Relaxed structures from a DFT study of an O vacancy in amorphous In-Ga-Zn oxide (In:Ga:Zn = 1:1:4)

They can include metastable forms and reference structures, such as a clean host or a free molecule. Learned potentials proposed many of the starting structures, and made any amorphous part.

A periodic cell (Ga12In12O83Zn48, charge +2), relaxed in r2SCAN:
155
Lattice="12.4607 0 0 0 12.4607 0 0 0 12.4607" pbc="T T T"
O 1.958 2.358 0.015
O 7.57 7.996 0.038
Zn 2.337 0.485 0.127
Zn 3.78 3.196 0.077
Zn 1.321 5.662 0.063
O 2.549 10.008 0.113
Zn 11.464 8.224 0.164
O 7.847 11.64 0.257
Zn 7.48 6.067 0.403
Zn 6.951 2.892 0.484
In 2.466 8.053 0.496
O 4.17 0.108 0.743
O 11.383 1.591 0.772
O 3.012 4.838 0.884
In 0.162 3.154 1.121
Ga 4.358 6.02 1.224
O 0.641 7.305 1.151
O 8.51 2.017 1.42
O 5.474 9.877 1.441
Ga 11.803 12.417 1.374
O 5.281 3.054 1.486
O 10.156 9.234 1.474
Zn 3.761 10.817 1.491
O 1.149 12.015 1.473
O 10.601 4.007 1.627
Ga 10.477 5.859 1.703
Zn 8.449 8.355 1.785
O 6.022 6.221 1.89
O 8.762 6.409 1.929
Zn 8.106 0.191 1.981
Zn 4.843 1.227 2.183
O 3.447 7.314 2.259
Zn 5.357 8.205 2.528
Zn 2.777 3.732 2.718
O 0.875 3.827 2.909
O 6.321 0.298 3.075
O 3.282 1.887 3.082
In 9.411 2.971 3.102
Zn 0.482 7.721 3.078
Ga 1.247 11.102 3.147
O 11.488 11.985 3.127
Zn 7.423 6.034 3.235
O 7.189 8.694 3.228
O 2.97 10.489 3.156
Zn 6.7 10.679 3.219
Zn 5.758 3.829 3.329
O 0.187 9.598 3.286
O 8.668 11.265 3.337
O 11.248 6.512 3.369
In 10.552 10.08 3.411
O 7.692 4.103 3.578
O 4.042 4.856 3.647
Ga 3.39 6.541 4.128
In 12.358 4.93 4.345
O 1.516 6.655 4.378
O 4.658 7.892 4.434
O 9.705 1.403 4.537
Zn 11.67 0.613 4.639
Zn 3.901 9.791 4.624
O 1.412 12.438 4.576
Ga 2.786 1.26 4.689
O 10.46 4.032 4.728
Zn 5.938 1.228 4.804
O 8.046 6.681 4.945
Zn 10.029 7.127 4.985
O 5.795 10.287 4.972
Zn 8.601 12.283 5.027
O 5.579 3.081 5.196
O 10.5 8.975 5.222
Zn 8.625 4.832 5.297
In 6.593 8.306 5.303
O 2.25 2.723 5.678
Zn 3.803 3.892 5.652
O 4.182 0.552 5.753
O 3.442 5.819 6.088
O 2.769 10.356 6.135
O 7.04 0.395 6.214
O 11.97 1.406 6.3
Ga 1.531 11.714 6.338
In 10.14 2.526 6.398
O 0.444 4.915 6.386
Zn 1.601 6.481 6.429
Zn 5.508 11.575 6.363
O 12.344 11.009 6.508
O 9.396 11.459 6.639
O 8.429 3.615 6.701
Zn 12.122 9.135 6.716
O 9.987 6.316 6.837
Zn 9.349 9.565 6.807
O 6.368 5.577 7.116
O 7.704 8.536 7.102
In 0.837 2.819 7.241
In 6.462 3.449 7.175
O 4.903 8.082 7.195
Ga 4.717 6.275 7.353
Zn 8.039 6.488 7.471
O 1.256 8.06 7.529
Zn 11.057 12.163 7.521
Zn 3.771 1.318 7.578
O 1.933 0.511 7.679
O 4.356 3.256 7.662
Zn 11.434 5.283 7.655
In 3.254 9.23 7.723
Zn 8.217 0.141 7.82
O 11.338 3.417 8.046
O 5.106 10.626 8.036
O 9.777 1.273 8.13
O 10.741 8.942 8.107
Zn 6.275 8.981 8.365
Zn 10.202 7.245 8.749
O 1.84 3.445 9.011
O 3.89 5.87 8.965
O 4.893 0.893 9.15
Ga 3.553 4.059 9.149
O 6.979 3.2 9.207
Zn 0.942 0.16 9.319
O 11.683 11.587 9.323
O 11.832 6.318 9.378
O 8.576 6.396 9.437
Ga 5.658 11.707 9.417
O 7.463 11.873 9.414
Ga 10.534 2.382 9.485
In 0.94 7.737 9.69
O 2.926 8.93 9.714
Zn 10.928 9.895 9.818
O 12.247 1.667 10.057
Ga 5.725 2.259 10.14
O 6.137 8.223 10.085
Zn 8.144 4.505 10.155
Zn 4.017 7.18 10.365
O 9.981 3.804 10.622
Zn 8.151 7.94 10.578
Zn 1.09 2.938 10.725
O 4.331 3.365 10.688
O 9.405 9.384 10.824
Zn 3.203 10.564 10.779
Zn 11.218 0.165 10.947
O 9.666 1.284 10.939
O 1.836 11.949 10.91
Zn 8.094 0.282 11.014
Zn 11.154 5.314 10.969
O 12.384 9.036 11.04
O 5.136 10.894 11.025
O 2.08 6.822 11.168
O 6.488 1.421 11.604
O 0.196 4.319 11.833
Zn 0.699 10.621 11.93
O 7.468 4.453 11.975
In 5.846 9.04 11.996
O 4.468 7.364 12.265
Zn 9.788 2.646 12.402
O 10.71 6.479 12.449
O 11.292 11.335 12.416
Zn 5.886 12.145 12.428
Zn 9.381 10.384 12.454

A periodic cell (Ga12In12O83Zn48, charge +2), relaxed in HSE06:
155
Lattice="12.4607 0 0 0 12.4607 0 0 0 12.4607" pbc="T T T"
O 1.96 2.355 0.019
O 10.743 6.465 0.003
O 7.559 7.992 0.029
Zn 2.337 0.478 0.134
Zn 3.778 3.203 0.068
Zn 1.32 5.673 0.073
O 2.53 9.999 0.114
Zn 11.469 8.219 0.168
O 7.852 11.655 0.262
Zn 7.471 6.066 0.406
Zn 6.947 2.892 0.482
In 2.478 8.053 0.495
O 4.17 0.094 0.751
O 11.404 1.589 0.779
O 3.017 4.841 0.884
In 0.168 3.15 1.12
Ga 4.353 6.022 1.23
O 0.66 7.324 1.153
O 8.517 2.028 1.426
O 5.46 9.851 1.409
Ga 11.824 12.416 1.381
O 5.278 3.045 1.487
O 10.152 9.243 1.479
Zn 3.759 10.8 1.49
O 1.163 12.032 1.506
O 10.611 4.001 1.648
Ga 10.481 5.849 1.708
Zn 8.446 8.35 1.769
O 6.017 6.219 1.89
O 8.771 6.409 1.918
Zn 8.097 0.201 1.985
Zn 4.834 1.22 2.181
O 3.45 7.317 2.254
Zn 5.365 8.204 2.521
Zn 2.774 3.73 2.725
O 0.869 3.831 2.902
O 6.32 0.304 3.082
O 3.299 1.897 3.114
In 9.407 2.979 3.104
Zn 0.487 7.731 3.081
O 11.47 11.994 3.124
Zn 7.438 6.031 3.221
O 7.192 8.702 3.223
O 2.976 10.473 3.16
Ga 1.264 11.097 3.156
Zn 5.75 3.822 3.331
O 0.184 9.612 3.291
Zn 6.718 10.689 3.251
O 8.675 11.273 3.347
O 11.256 6.503 3.368
In 10.555 10.091 3.405
O 7.69 4.104 3.566
O 4.038 4.86 3.646
Ga 3.397 6.541 4.127
In 12.346 4.924 4.332
O 1.528 6.664 4.374
O 4.67 7.881 4.432
O 9.708 1.422 4.537
Zn 11.668 0.627 4.632
Zn 3.897 9.779 4.638
O 1.425 12.428 4.585
Ga 2.79 1.255 4.705
O 10.457 4.034 4.723
Zn 5.937 1.227 4.825
O 8.044 6.675 4.939
Zn 10.022 7.133 4.99
O 5.792 10.271 4.977
Zn 8.615 12.295 5.035
O 5.588 3.085 5.204
O 10.485 8.983 5.2
Zn 8.611 4.818 5.287
In 6.601 8.301 5.279
O 2.259 2.712 5.7
Zn 3.809 3.888 5.657
O 4.184 0.545 5.761
O 3.446 5.816 6.088
O 7.042 0.377 6.212
O 2.762 10.341 6.152
O 11.972 1.426 6.291
Ga 1.535 11.708 6.344
In 10.141 2.533 6.396
O 0.437 4.914 6.36
Zn 1.603 6.477 6.413
Zn 5.511 11.563 6.365
O 12.353 11.012 6.522
O 9.401 11.463 6.646
O 8.418 3.597 6.684
Zn 12.122 9.145 6.734
O 9.984 6.319 6.839
Zn 9.346 9.567 6.794
O 6.363 5.586 7.121
O 7.686 8.542 7.075
In 0.83 2.83 7.232
In 6.461 3.472 7.181
O 4.871 8.078 7.208
Ga 4.71 6.275 7.356
Zn 8.033 6.506 7.476
O 1.25 8.045 7.54
Zn 11.057 12.166 7.525
Zn 3.764 1.316 7.583
Zn 11.437 5.279 7.643
O 1.936 0.492 7.685
O 4.366 3.254 7.665
In 3.24 9.222 7.733
Zn 8.223 0.147 7.82
O 11.341 3.417 8.035
O 5.1 10.628 8.043
O 9.781 1.288 8.123
O 10.728 8.945 8.102
Zn 6.257 8.981 8.348
Zn 10.212 7.237 8.739
O 1.842 3.434 8.998
O 3.89 5.857 8.965
Ga 3.552 4.049 9.141
O 4.892 0.89 9.151
O 6.967 3.205 9.202
Zn 0.941 0.159 9.324
O 11.68 11.593 9.331
O 11.836 6.312 9.374
O 8.579 6.412 9.435
Ga 5.658 11.709 9.417
O 7.455 11.892 9.412
Ga 10.54 2.383 9.48
In 0.931 7.731 9.691
O 2.91 8.933 9.712
Zn 10.919 9.896 9.811
O 12.248 1.673 10.053
Ga 5.722 2.257 10.132
O 6.148 8.243 10.08
Zn 8.142 4.507 10.16
Zn 3.987 7.168 10.364
O 9.984 3.8 10.613
Zn 8.149 7.96 10.573
Zn 1.09 2.94 10.723
O 4.326 3.358 10.677
O 9.399 9.406 10.826
Zn 3.206 10.559 10.789
O 9.67 1.283 10.935
O 1.836 11.945 10.913
Zn 11.224 0.175 10.952
Zn 8.087 0.295 11.016
Zn 11.162 5.303 10.972
O 12.374 9.023 11.024
O 5.138 10.889 11.019
O 2.066 6.835 11.171
O 6.478 1.421 11.598
O 0.208 4.316 11.848
Zn 0.694 10.611 11.898
O 7.463 4.454 11.974
In 5.837 9.022 11.984
O 4.46 7.354 12.258
Zn 9.801 2.626 12.406
O 11.317 11.343 12.421
Zn 5.882 12.138 12.418
Zn 9.388 10.398 12.457

A periodic cell (Ga12In12O83Zn48, charge +2), relaxed in r2SCAN:
155
Lattice="12.4607 0 0 0 12.4607 0 0 0 12.4607" pbc="T T T"
O 1.942 2.361 0.005
O 10.711 6.474 0.01
O 7.51 7.843 0.048
Zn 9.392 10.401 0.017
Zn 2.304 0.49 0.141
Zn 3.757 3.182 0.078
Zn 1.347 5.651 0.087
O 2.527 10.004 0.123
Zn 11.454 8.222 0.178
O 7.844 11.634 0.263
Zn 7.557 5.894 0.448
Zn 6.899 2.803 0.529
In 2.475 8.045 0.499
O 4.147 0.109 0.732
O 11.396 1.53 0.683
O 3.026 4.847 0.89
In 0.105 3.125 1.087
Ga 4.4 6.011 1.21
O 0.655 7.31 1.167
O 5.478 9.936 1.441
Ga 11.803 12.404 1.411
O 8.481 1.974 1.462
O 5.235 2.992 1.477
O 10.121 9.213 1.498
Zn 3.725 10.842 1.486
O 1.152 12.013 1.525
O 10.55 3.981 1.579
Ga 10.485 5.843 1.723
Zn 8.414 8.32 1.745
O 6.06 5.79 1.85
Zn 8.093 0.162 2.007
O 8.776 6.394 1.964
Zn 4.81 1.195 2.21
O 3.514 7.304 2.266
Zn 5.195 8.344 2.596
Zn 2.751 3.714 2.701
O 0.843 3.845 2.854
O 6.293 0.274 3.093
O 3.227 1.858 3.07
In 9.378 2.958 3.1
Zn 0.47 7.721 3.09
O 11.417 11.982 3.145
O 7.077 8.561 3.182
O 2.975 10.421 3.156
Zn 6.675 10.653 3.216
Ga 1.263 11.075 3.175
Zn 5.766 3.918 3.255
Zn 7.392 6.13 3.255
O 0.171 9.6 3.309
O 11.253 6.498 3.38
In 10.531 10.059 3.428
O 8.62 11.208 3.367
O 7.706 4.143 3.583
O 3.99 4.828 3.684
Ga 3.376 6.519 4.163
In 12.366 4.909 4.347
O 1.509 6.659 4.381
O 4.599 7.905 4.493
Zn 11.619 0.602 4.649
O 9.659 1.397 4.554
O 1.407 12.402 4.598
Ga 2.77 1.246 4.693
O 10.461 4.014 4.709
Zn 3.878 9.825 4.69
Zn 5.934 1.251 4.8
O 8.051 6.696 4.983
Zn 10.044 7.114 5.009
O 5.797 10.273 4.978
Zn 8.576 12.269 5.043
O 5.597 3.104 5.167
O 10.5 8.971 5.248
Zn 8.603 4.812 5.264
In 6.557 8.284 5.335
Zn 3.808 3.881 5.632
O 2.243 2.717 5.67
O 4.176 0.554 5.757
O 3.428 5.813 6.11
O 7.026 0.41 6.227
O 2.757 10.389 6.182
O 11.96 1.392 6.291
In 10.134 2.533 6.392
O 0.451 4.914 6.379
Zn 1.59 6.485 6.442
Zn 5.513 11.584 6.369
Ga 1.5 11.735 6.381
O 12.337 11.008 6.618
O 8.443 3.661 6.735
O 9.381 11.461 6.657
Zn 12.107 9.129 6.764
Zn 9.338 9.567 6.827
O 10.012 6.333 6.859
O 6.36 5.588 7.1
O 7.694 8.538 7.114
In 0.844 2.801 7.24
In 6.46 3.459 7.157
O 4.901 8.084 7.213
Ga 4.709 6.274 7.364
Zn 8.05 6.475 7.445
O 1.261 8.067 7.54
Zn 3.762 1.318 7.585
Zn 11.025 12.164 7.585
O 1.904 0.543 7.713
O 4.358 3.253 7.659
Zn 11.449 5.278 7.665
In 3.254 9.234 7.745
Zn 8.205 0.153 7.833
O 11.362 3.406 8.008
O 5.123 10.625 8.044
O 9.764 1.292 8.133
O 10.716 8.965 8.149
Zn 6.28 8.974 8.386
Zn 10.196 7.247 8.761
O 1.846 3.464 9.005
O 3.905 5.875 8.984
O 4.89 0.883 9.149
Ga 3.562 4.063 9.149
O 6.95 3.228 9.211
Zn 0.88 0.163 9.35
O 11.85 6.343 9.365
O 8.553 6.394 9.428
O 11.593 11.65 9.436
Ga 5.669 11.704 9.432
O 7.474 11.888 9.439
Ga 10.545 2.405 9.468
In 0.951 7.748 9.707
O 2.924 8.942 9.735
Zn 10.882 9.925 9.862
O 12.243 1.703 10.066
Ga 5.716 2.25 10.136
Zn 8.176 4.489 10.101
O 6.101 8.208 10.101
Zn 4.051 7.203 10.369
O 10.035 3.899 10.487
Zn 8.138 7.895 10.61
Zn 1.095 2.969 10.716
O 4.342 3.377 10.694
Zn 3.202 10.578 10.801
O 9.38 9.344 10.881
O 1.817 11.947 10.922
Zn 8.115 0.312 11.036
O 9.62 1.417 10.969
Zn 11.197 5.359 10.965
O 12.363 9.027 11.048
O 5.14 10.877 11.033
Zn 11.196 0.31 11.1
O 2.097 6.824 11.181
O 6.465 1.396 11.597
O 0.203 4.339 11.836
Zn 0.67 10.62 11.91
In 5.866 9.029 12.019
O 7.822 4.236 12.062
Zn 9.592 2.902 12.349
O 4.485 7.37 12.29
O 11.283 11.32 12.449
Zn 5.877 12.13 12.439

A periodic cell (Ga12In12O83Zn48, charge +2), relaxed in HSE06:
155
Lattice="12.4607 0 0 0 12.4607 0 0 0 12.4607" pbc="T T T"
O 1.95 2.352 0.029
O 10.732 6.463 0.013
O 7.55 7.989 0.04
Zn 9.381 10.395 0.007
Zn 2.327 0.476 0.144
Zn 3.77 3.2 0.079
Zn 1.312 5.669 0.082
O 2.522 9.996 0.125
Zn 11.462 8.216 0.179
O 7.843 11.652 0.273
Zn 7.46 6.064 0.416
Zn 6.937 2.889 0.492
In 2.467 8.05 0.506
O 4.161 0.091 0.759
O 11.395 1.587 0.795
O 3.008 4.837 0.895
In 0.16 3.149 1.132
Ga 4.344 6.019 1.24
O 0.651 7.319 1.163
O 8.508 2.025 1.436
O 5.453 9.848 1.421
Ga 11.815 12.413 1.392
O 5.269 3.041 1.498
O 10.144 9.239 1.49
Zn 3.751 10.797 1.499
O 1.154 12.027 1.514
O 10.601 3.999 1.658
Ga 10.472 5.847 1.719
Zn 8.438 8.348 1.779
O 6.007 6.216 1.901
O 8.762 6.406 1.927
Zn 8.088 0.197 1.996
Zn 4.824 1.216 2.191
O 3.44 7.314 2.265
Zn 5.356 8.2 2.533
Zn 2.766 3.725 2.736
O 0.861 3.831 2.912
O 6.31 0.3 3.092
O 3.289 1.892 3.123
In 9.399 2.975 3.114
Zn 0.479 7.727 3.092
O 11.461 11.99 3.134
Zn 7.429 6.028 3.231
O 7.183 8.696 3.234
O 2.972 10.478 3.173
Ga 1.257 11.095 3.165
Zn 5.742 3.819 3.342
O 0.177 9.609 3.298
Zn 6.71 10.684 3.261
O 11.246 6.5 3.379
In 10.548 10.087 3.414
O 8.666 11.269 3.357
O 7.683 4.101 3.577
O 4.029 4.856 3.657
Ga 3.388 6.537 4.138
In 12.338 4.922 4.343
O 1.519 6.661 4.386
O 4.661 7.878 4.443
O 9.7 1.419 4.547
Zn 11.659 0.622 4.643
Zn 3.889 9.777 4.649
O 1.415 12.424 4.596
Ga 2.781 1.249 4.715
O 10.448 4.03 4.734
Zn 5.928 1.222 4.835
O 8.035 6.671 4.95
Zn 10.013 7.131 5
O 5.785 10.267 4.989
Zn 8.607 12.291 5.045
O 5.579 3.08 5.214
O 10.477 8.98 5.21
Zn 8.603 4.815 5.298
In 6.592 8.297 5.291
O 2.251 2.707 5.71
Zn 3.8 3.884 5.668
O 4.175 0.54 5.771
O 3.437 5.811 6.099
O 7.034 0.375 6.223
O 2.751 10.335 6.163
O 11.963 1.423 6.301
In 10.133 2.53 6.407
O 0.429 4.911 6.37
Zn 1.595 6.474 6.425
Zn 5.503 11.56 6.376
Ga 1.526 11.704 6.355
O 12.342 11.009 6.53
O 8.409 3.592 6.695
Zn 12.114 9.142 6.744
O 9.392 11.46 6.656
O 9.976 6.315 6.849
Zn 9.338 9.564 6.804
O 6.355 5.582 7.132
O 7.678 8.537 7.087
In 0.822 2.827 7.242
In 6.452 3.467 7.19
O 4.864 8.074 7.219
Ga 4.702 6.271 7.367
Zn 8.024 6.501 7.487
Zn 11.049 12.162 7.536
Zn 3.755 1.311 7.593
O 1.242 8.041 7.553
O 1.927 0.488 7.695
O 4.358 3.249 7.675
Zn 11.428 5.276 7.654
In 3.232 9.218 7.744
Zn 8.214 0.144 7.831
O 11.333 3.413 8.046
O 9.773 1.285 8.134
O 10.721 8.941 8.112
O 5.092 10.624 8.054
Zn 6.248 8.977 8.358
Zn 10.203 7.234 8.748
O 1.833 3.431 9.009
O 3.882 5.853 8.976
O 4.883 0.886 9.161
O 6.958 3.202 9.212
Ga 3.543 4.045 9.151
Zn 0.933 0.155 9.335
O 11.672 11.589 9.34
O 11.826 6.31 9.385
O 8.57 6.408 9.446
Ga 5.649 11.705 9.428
O 7.447 11.89 9.423
Ga 10.531 2.38 9.49
In 0.922 7.728 9.701
O 2.903 8.93 9.723
Zn 10.912 9.892 9.821
O 12.239 1.669 10.064
Ga 5.712 2.253 10.142
O 6.138 8.239 10.09
Zn 8.132 4.504 10.171
Zn 3.979 7.164 10.375
O 9.974 3.797 10.625
Zn 8.14 7.957 10.583
Zn 1.081 2.937 10.734
O 4.316 3.353 10.687
O 9.39 9.403 10.836
Zn 3.197 10.555 10.8
O 9.662 1.28 10.947
O 1.827 11.941 10.924
Zn 11.215 0.17 10.96
Zn 8.079 0.292 11.027
Zn 11.152 5.301 10.983
O 12.367 9.02 11.036
O 5.129 10.885 11.029
O 2.058 6.831 11.181
O 6.469 1.418 11.608
O 0.199 4.313 11.858
Zn 0.685 10.608 11.911
O 7.45 4.452 11.984
In 5.828 9.018 11.995
O 4.45 7.351 12.269
Zn 9.794 2.621 12.418
O 11.307 11.341 12.431
Zn 5.873 12.134 12.429

A periodic cell (Ga12In12O83Zn48, charge +2), relaxed in r2SCAN:
155
Lattice="12.4607 0 0 0 12.4607 0 0 0 12.4607" pbc="T T T"
O 7.634 7.911 0.003
Zn 2.393 0.445 0.126
O 1.934 2.3 0.058
Zn 3.819 3.124 0.087
Zn 9.321 10.596 0.066
O 11.165 11.592 0.066
Zn 1.41 5.487 0.192
O 2.57 9.824 0.167
O 7.804 11.746 0.259
Zn 7.68 6.008 0.383
Zn 6.95 2.84 0.55
O 4.179 0.019 0.764
O 3.142 4.784 0.861
In 1.813 8.125 0.991
Ga 4.398 6.11 1.064
In 0.134 3.065 1.18
O 8.581 2.013 1.366
O 10.65 4.075 1.41
O 5.551 9.768 1.394
Zn 3.824 10.655 1.446
O 1.116 11.925 1.368
O 5.299 2.981 1.511
O 0.337 6.634 1.451
O 10.077 9.32 1.452
Ga 10.81 5.988 1.58
Ga 11.78 12.372 1.6
Zn 8.439 8.299 1.738
O 6.07 6.198 1.876
O 8.995 6.413 1.901
Zn 8.057 0.267 2
Zn 4.823 1.148 2.204
O 11.541 1.59 2.226
O 3.401 7.278 2.164
Zn 5.461 8.132 2.488
O 0.723 9.266 2.556
Zn 2.848 3.729 2.696
O 0.958 3.917 2.856
In 9.647 2.859 2.976
O 6.322 0.272 3.101
O 3.273 1.862 3.059
Zn 7.601 5.936 3.117
Ga 1.311 10.992 3.061
O 7.289 8.708 3.242
O 3.119 10.698 3.196
Zn 6.699 10.668 3.229
Zn 5.817 3.841 3.312
Zn 0.315 7.584 3.32
O 8.651 11.321 3.339
O 11.752 11.504 3.28
O 7.798 3.997 3.442
In 10.312 9.999 3.424
O 11.216 6.424 3.563
O 4.083 4.825 3.694
Ga 3.421 6.521 4.081
Zn 11.728 0.658 4.441
In 12.428 4.837 4.383
O 4.685 7.881 4.353
O 9.761 1.309 4.521
O 1.584 6.652 4.467
Zn 3.941 9.787 4.619
O 1.432 12.388 4.561
Ga 2.807 1.206 4.662
O 10.531 3.903 4.677
Zn 5.969 1.229 4.819
O 8.047 6.548 4.922
Zn 10.014 7.034 5.035
O 5.84 10.24 4.988
Zn 8.607 12.288 5.072
O 5.653 3.088 5.19
Zn 8.621 4.652 5.154
O 10.562 8.91 5.161
In 6.626 8.227 5.25
Zn 3.844 3.877 5.635
O 4.216 0.533 5.743
O 2.301 2.68 5.661
O 3.52 5.794 6.124
O 2.797 10.309 6.143
O 7.064 0.391 6.249
O 11.997 1.303 6.241
Zn 5.535 11.559 6.349
Ga 1.558 11.685 6.323
In 10.18 2.456 6.365
O 0.528 4.856 6.402
Zn 1.688 6.423 6.488
O 12.419 10.919 6.616
O 8.476 3.583 6.681
O 9.42 11.433 6.663
Zn 9.43 9.537 6.763
O 10.054 6.284 6.877
Zn 12.252 9.075 6.887
O 7.792 8.489 6.989
In 0.885 2.713 7.213
In 6.505 3.429 7.18
O 6.393 5.547 7.234
O 4.96 8.054 7.202
Ga 4.741 6.254 7.431
Zn 8.091 6.443 7.414
Zn 11.113 12.181 7.451
Zn 3.806 1.274 7.574
Zn 11.517 5.228 7.647
O 1.321 8.01 7.591
O 1.945 0.488 7.685
O 4.399 3.216 7.667
In 3.314 9.2 7.746
Zn 8.249 0.119 7.863
O 11.414 3.353 7.978
O 5.143 10.625 8.025
O 10.75 8.927 8.144
O 9.802 1.271 8.16
Zn 6.384 9.016 8.238
Zn 10.257 7.18 8.727
O 1.861 3.366 9.002
O 3.803 5.846 9.005
O 4.932 0.849 9.138
Ga 3.558 4.009 9.131
O 6.99 3.212 9.231
O 11.944 6.339 9.339
O 11.645 11.667 9.329
Zn 0.971 0.13 9.354
O 8.6 6.426 9.412
Ga 5.703 11.654 9.449
Ga 10.591 2.419 9.46
O 7.503 11.963 9.507
O 2.929 8.844 9.731
In 0.943 7.799 9.801
Zn 10.972 9.97 9.779
Zn 8.168 4.562 10.047
O 6.572 8.62 10.02
O 12.274 1.661 10.093
Ga 5.722 2.234 10.116
O 10.046 3.962 10.385
Zn 3.672 7.026 10.524
Zn 8.308 7.987 10.576
Zn 1.149 2.905 10.735
O 4.323 3.324 10.685
Zn 11.168 0.231 10.939
Zn 11.31 5.333 10.924
Zn 3.178 10.434 10.858
O 1.856 11.885 10.934
O 9.628 9.382 11.022
O 5.093 10.862 11.029
Zn 8.139 0.487 11.061
O 9.724 1.51 11.076
O 12.405 9.165 11.101
O 1.914 6.959 11.487
O 6.452 1.447 11.619
O 0.218 4.226 11.846
In 5.873 8.945 11.918
O 7.816 4.312 12.042
O 4.763 7.146 12.04
Zn 0.713 10.689 12.097
O 10.612 6.538 12.244
Zn 10.931 8.388 12.22
Zn 9.554 3.195 12.264
Zn 5.868 12.124 12.381

A periodic cell (Ga12In12O83Zn48, charge +2), relaxed in HSE06:
155
Lattice="12.4607 0 0 0 12.4607 0 0 0 12.4607" pbc="T T T"
Zn 2.384 0.441 0.129
O 1.929 2.299 0.063
Zn 3.813 3.132 0.08
Zn 9.323 10.614 0.052
O 11.191 11.597 0.06
Zn 1.415 5.493 0.2
O 2.542 9.818 0.175
O 7.805 11.762 0.257
Zn 7.664 6.007 0.39
Zn 6.943 2.845 0.544
O 4.173 0.012 0.765
O 3.148 4.785 0.869
In 1.825 8.125 1.017
Ga 4.4 6.11 1.067
In 0.137 3.076 1.182
O 8.577 2.03 1.374
O 10.655 4.08 1.417
O 10.052 9.338 1.438
O 5.53 9.746 1.357
Zn 3.816 10.649 1.449
O 1.127 11.925 1.386
O 5.294 2.978 1.509
O 0.365 6.641 1.458
Ga 10.811 5.986 1.586
Ga 11.801 12.377 1.595
Zn 8.425 8.298 1.721
O 6.069 6.192 1.875
O 8.997 6.421 1.894
Zn 8.033 0.286 1.996
Zn 4.805 1.148 2.199
O 11.537 1.599 2.175
O 3.414 7.278 2.166
Zn 5.456 8.134 2.484
O 0.721 9.262 2.56
Zn 2.842 3.732 2.705
O 0.948 3.912 2.864
In 9.652 2.861 2.971
O 6.306 0.284 3.104
O 3.284 1.873 3.092
Zn 7.61 5.928 3.107
Ga 1.314 10.98 3.061
O 7.278 8.722 3.228
O 3.113 10.664 3.203
Zn 5.811 3.83 3.316
Zn 0.33 7.573 3.325
Zn 6.703 10.688 3.259
O 8.64 11.35 3.338
O 11.747 11.51 3.269
O 7.797 3.993 3.431
In 10.282 10.033 3.386
O 11.225 6.41 3.553
O 4.081 4.824 3.701
Ga 3.436 6.518 4.091
In 12.409 4.83 4.375
O 4.7 7.871 4.36
Zn 11.727 0.638 4.459
O 9.781 1.319 4.517
O 1.606 6.665 4.476
Zn 3.933 9.772 4.641
O 1.443 12.373 4.571
Ga 2.806 1.2 4.678
O 10.525 3.9 4.67
Zn 5.964 1.228 4.839
O 8.029 6.536 4.917
Zn 9.996 7.038 5.01
O 5.835 10.229 4.995
Zn 8.601 4.632 5.147
O 10.448 8.921 5.072
Zn 8.623 12.302 5.082
O 5.663 3.091 5.203
In 6.644 8.232 5.225
Zn 3.852 3.871 5.643
O 2.31 2.663 5.692
O 4.212 0.521 5.751
O 3.532 5.787 6.133
O 7.068 0.378 6.245
O 11.999 1.31 6.248
O 2.791 10.284 6.178
Ga 1.571 11.677 6.33
In 10.184 2.46 6.362
O 0.521 4.854 6.377
Zn 5.542 11.552 6.354
Zn 1.699 6.409 6.482
O 12.429 10.915 6.611
O 8.468 3.557 6.667
Zn 9.457 9.536 6.719
O 9.428 11.439 6.669
O 10.058 6.29 6.862
O 7.789 8.498 6.963
Zn 12.347 9.108 7.022
In 0.88 2.719 7.212
In 6.507 3.447 7.188
O 6.398 5.549 7.246
O 4.95 8.044 7.226
Ga 4.746 6.248 7.44
Zn 8.092 6.465 7.406
Zn 11.114 12.184 7.453
Zn 3.798 1.273 7.579
Zn 11.518 5.228 7.633
O 1.358 7.98 7.636
O 1.945 0.471 7.691
O 4.41 3.213 7.674
In 3.337 9.195 7.776
Zn 8.258 0.121 7.864
O 11.418 3.354 7.967
O 5.148 10.623 8.032
O 10.759 8.932 8.131
O 9.802 1.289 8.153
Zn 6.391 9.013 8.224
Zn 10.272 7.179 8.705
O 1.863 3.359 8.994
O 3.812 5.832 9.009
O 4.93 0.844 9.139
Ga 3.557 4.002 9.125
O 6.979 3.217 9.229
O 11.95 6.342 9.338
O 11.64 11.67 9.328
Zn 0.967 0.128 9.358
O 8.61 6.442 9.401
Ga 10.591 2.424 9.454
Ga 5.703 11.654 9.451
O 7.495 11.975 9.504
O 2.928 8.845 9.743
In 0.953 7.78 9.83
Zn 10.968 9.969 9.774
Zn 8.17 4.569 10.045
O 6.559 8.635 10.015
O 12.27 1.667 10.084
Ga 5.715 2.233 10.106
O 10.049 3.963 10.378
Zn 3.677 7.018 10.524
Zn 8.292 8 10.562
Zn 1.142 2.907 10.735
O 4.315 3.316 10.677
Zn 11.166 0.243 10.935
Zn 11.312 5.332 10.926
Zn 3.175 10.432 10.876
O 1.849 11.88 10.938
O 9.618 9.393 11.013
O 5.091 10.859 11.024
Zn 8.125 0.505 11.06
O 9.722 1.514 11.069
O 12.399 9.154 11.078
O 1.926 6.96 11.496
O 6.437 1.452 11.613
O 0.226 4.227 11.857
In 5.867 8.928 11.907
O 7.815 4.316 12.037
O 4.774 7.127 12.037
Zn 0.703 10.681 12.089
Zn 10.912 8.397 12.208
Zn 9.548 3.196 12.262
O 10.648 6.543 12.26
O 7.625 7.905 12.447
Zn 5.86 12.119 12.369
